Relaxed structures: Al0.5625Ga0.4375P/Al0.1875Ga0.8125P on Al0.1875Ga0.8125P(001)

Each layer is strained to the substrate's lattice, and an alloy is one quasirandom cell.

Bulk Al0.5625Ga0.4375P, strained in its (001) plane (9 Al, 7 Ga and 16 P atoms), relaxed in r2SCAN+rVV10:
32
Lattice="7.6933 0 0 0 7.6933 0 0 0 10.9331" pbc="T T T"
Al -0.001 3.849 0.684
Ga 3.849 3.849 0.688
Al 3.848 7.692 0.688
Al 7.692 7.692 0.687
P 1.923 3.848 2.049
P 5.77 -0.001 2.055
P 5.771 3.847 2.051
P 1.923 7.692 2.053
Al 1.925 1.926 3.418
Ga 5.769 1.927 3.418
Ga 1.925 5.766 3.419
Ga 5.768 5.766 3.418
P 3.848 1.924 4.784
P 7.692 1.925 4.782
P 3.847 5.77 4.782
P 7.692 5.77 4.781
Al 3.849 -0.001 6.148
Al 7.691 -0.001 6.148
Ga 3.849 3.849 6.145
Ga 7.691 3.849 6.146
P 1.924 0 7.514
P 1.923 3.847 7.511
P 5.77 3.846 7.513
P 5.769 7.692 7.517
Al 1.924 1.925 8.881
Al 5.77 1.924 8.883
Al 1.923 5.768 8.88
Ga 5.769 5.766 8.881
P 7.692 5.769 10.249
P 0 1.924 10.251
P 3.847 1.925 10.252
P 3.847 5.769 10.25

A superlattice of the two layers (17 Al, 31 Ga and 48 P atoms), relaxed in r2SCAN:
96
Lattice="7.6933 0 0 0 7.6933 0 0 0 32.7285" pbc="T T T"
Al 0.001 3.849 0.684
Ga 3.848 3.849 0.689
Al 0 7.692 0.689
Al 3.847 7.692 0.692
P 5.772 3.846 2.05
P 1.923 0 2.055
P 5.771 0 2.054
P 1.922 3.845 2.051
Al 1.925 1.926 3.42
Ga 5.769 1.927 3.419
Ga 1.924 5.765 3.419
Ga 5.769 5.766 3.418
P -0.001 1.924 4.784
P 3.848 1.923 4.785
P -0.001 5.771 4.782
P 3.847 5.771 4.783
Ga 3.849 3.849 6.146
Ga 7.691 3.849 6.146
Al 3.849 -0.001 6.15
Al 7.691 0 6.151
P 1.924 0 7.515
P 1.923 3.847 7.513
P 5.77 3.845 7.515
P 5.769 7.692 7.518
Al 1.924 1.925 8.882
Al 5.77 1.923 8.885
Al 1.923 5.768 8.88
Ga 5.768 5.765 8.882
P 3.846 5.77 10.25
P 7.692 5.769 10.25
P 0 1.924 10.252
P 3.847 1.924 10.252
Al 0 3.849 11.617
Ga 3.849 3.85 11.619
Al 3.848 7.692 11.62
Al 7.692 7.691 11.619
P 5.77 0 12.986
P 1.924 3.847 12.982
P 5.77 3.847 12.985
P 1.923 7.691 12.984
Al 1.924 1.924 14.348
Ga 5.767 1.926 14.351
Ga 1.925 5.766 14.352
Ga 5.768 5.767 14.351
P 0 1.925 15.712
P 3.845 1.924 15.713
P 0 5.769 15.713
P 3.847 5.769 15.714
Ga 3.848 0 17.076
Al 7.692 0.001 17.075
Ga 3.848 3.846 17.075
Ga 7.692 3.847 17.076
P 1.924 0 18.434
P 1.925 3.847 18.435
P 5.768 3.848 18.437
P 5.769 7.692 18.437
Ga 1.927 1.924 19.797
Ga 5.766 1.924 19.797
Ga 1.927 5.77 19.797
Ga 5.766 5.77 19.799
P 0 1.923 21.158
P 3.847 1.924 21.162
P 0 5.77 21.159
P 3.846 5.769 21.163
Al 0 0 22.519
Ga 3.847 0 22.524
Al 0 3.847 22.519
Ga 3.847 3.847 22.524
P 1.923 0 23.884
P 5.771 0 23.884
P 1.924 3.847 23.882
P 5.77 3.847 23.882
Ga 1.927 1.925 25.246
Ga 5.766 1.925 25.246
Ga 1.927 5.769 25.246
Ga 5.766 5.769 25.246
P 0 1.923 26.605
P 3.847 1.924 26.609
P 0 5.771 26.605
P 3.847 5.77 26.609
Al 0 0 27.968
Ga 3.847 0 27.969
Ga 0 3.847 27.965
Ga 3.847 3.847 27.968
P 1.924 0 29.329
P 5.769 0 29.328
P 1.923 3.847 29.327
P 5.77 3.846 29.326
Ga 1.926 1.925 30.69
Ga 5.768 1.925 30.69
Ga 1.926 5.768 30.69
Ga 5.767 5.768 30.688
P 0 1.923 32.054
P 3.847 1.923 32.057
P 3.848 5.77 32.054
P 7.692 5.771 32.051
